Relaxed surfaces of Tb2Ir5P2 (P4/mmm)

Miller indices refer to the conventional cell with roughly a = 4.1 Å, c = 8.8 Å. A slab's termination, or an adsorbate's site, needn't be the most stable one. Unless it was free, the lattice is the bulk crystal's, which may come from another functional.

A (001) slab (10 Ir, 4 P and 4 Tb atoms), relaxed in RPBE:
18
Lattice="5.8441 0 0 0 5.8441 0 0 0 24.2072" pbc="T T F"
Tb 0 0 8.095
P 2.922 0 8.808
P 0 2.922 8.808
Ir 1.493 1.493 9.985
Ir 4.351 1.493 9.985
Ir 1.493 4.351 9.985
Ir 4.351 4.351 9.985
Tb 0 0 12.035
Ir 2.922 0 12.104
Ir 0 2.922 12.104
Tb 2.922 2.922 12.172
Ir 1.429 1.429 14.222
Ir 4.415 1.429 14.222
Ir 1.429 4.415 14.222
Ir 4.415 4.415 14.222
P 2.922 0 15.399
P 0 2.922 15.399
Tb 2.922 2.922 16.113

A (001) slab with H added as an adsorbate (1 H, 10 Ir, 4 P and 4 Tb atoms), relaxed in RPBE with the first 11 atoms held:
19
Lattice="5.8441 0 0 0 5.8441 0 0 0 24.2072" pbc="T T F"
Tb 0 0 6.845
P 2.922 0 7.558
P 0 2.922 7.558
Ir 1.493 1.493 8.735
Ir 4.351 1.493 8.735
Ir 1.493 4.351 8.735
Ir 4.351 4.351 8.735
Tb 0 0 10.785
Ir 2.922 0 10.854
Ir 0 2.922 10.854
Tb 2.922 2.922 10.922
Ir 1.447 1.451 12.988
Ir 4.397 1.451 12.988
Ir 1.449 4.403 13.005
Ir 4.396 4.403 13.005
H 0 5.615 13.195
P 2.922 0.012 14.241
P 0 2.892 14.239
Tb 2.922 2.906 14.941

A (001) slab with H added as an adsorbate (1 H, 10 Ir, 4 P and 4 Tb atoms), relaxed in RPBE with the first 11 atoms held:
19
Lattice="5.8441 0 0 0 5.8441 0 0 0 24.2072" pbc="T T F"
Tb 0 0 6.845
P 2.922 0 7.558
P 0 2.922 7.558
Ir 1.493 1.493 8.735
Ir 4.351 1.493 8.735
Ir 1.493 4.351 8.735
Ir 4.351 4.351 8.735
Tb 0 0 10.785
Ir 2.922 0 10.854
Ir 0 2.922 10.854
Tb 2.922 2.922 10.922
Ir 1.443 1.443 13.004
Ir 4.401 1.443 13.004
Ir 1.443 4.401 13.004
Ir 4.401 4.401 13.004
H 0 0 13.184
P 2.922 0 14.248
P 0 2.922 14.248
Tb 2.922 2.922 14.946

A (001) slab with H added as an adsorbate (1 H, 10 Ir, 4 P and 4 Tb atoms), relaxed in RPBE with the first 11 atoms held:
19
Lattice="5.8441 0 0 0 5.8441 0 0 0 24.2072" pbc="T T F"
Tb 0 0 6.845
P 2.922 0 7.558
P 0 2.922 7.558
Ir 1.493 1.493 8.735
Ir 4.351 1.493 8.735
Ir 1.493 4.351 8.735
Ir 4.351 4.351 8.735
Tb 0 0 10.785
Ir 2.922 0 10.854
Ir 0 2.922 10.854
Tb 2.922 2.922 10.922
Ir 1.46 1.418 12.968
Ir 4.384 1.418 12.965
Ir 1.46 4.425 12.968
Ir 4.385 4.425 12.965
P 0 2.922 14.021
P 2.922 5.843 14.284
Tb 2.927 2.921 14.872
H 5.826 2.921 15.518

A (001) slab with CO added as an adsorbate (1 C, 10 Ir, 1 O, 4 P and 4 Tb atoms), relaxed in RPBE with the first 11 atoms held:
20
Lattice="5.8441 0 0 0 5.8441 0 0 0 24.2072" pbc="T T F"
Tb 0 0 6.845
P 2.922 0 7.558
P 0 2.922 7.558
Ir 1.493 1.493 8.735
Ir 4.351 1.493 8.735
Ir 1.493 4.351 8.735
Ir 4.351 4.351 8.735
Tb 0 0 10.785
Ir 2.922 0 10.854
Ir 0 2.922 10.854
Tb 2.922 2.922 10.922
Ir 1.429 1.428 12.961
Ir 4.402 1.431 12.968
Ir 1.432 4.403 12.967
Ir 4.417 4.418 12.966
P 5.842 2.91 14.12
P 2.908 5.843 14.125
Tb 2.975 2.977 14.934
C 4.267 4.297 16.761
O 4.916 4.95 17.454
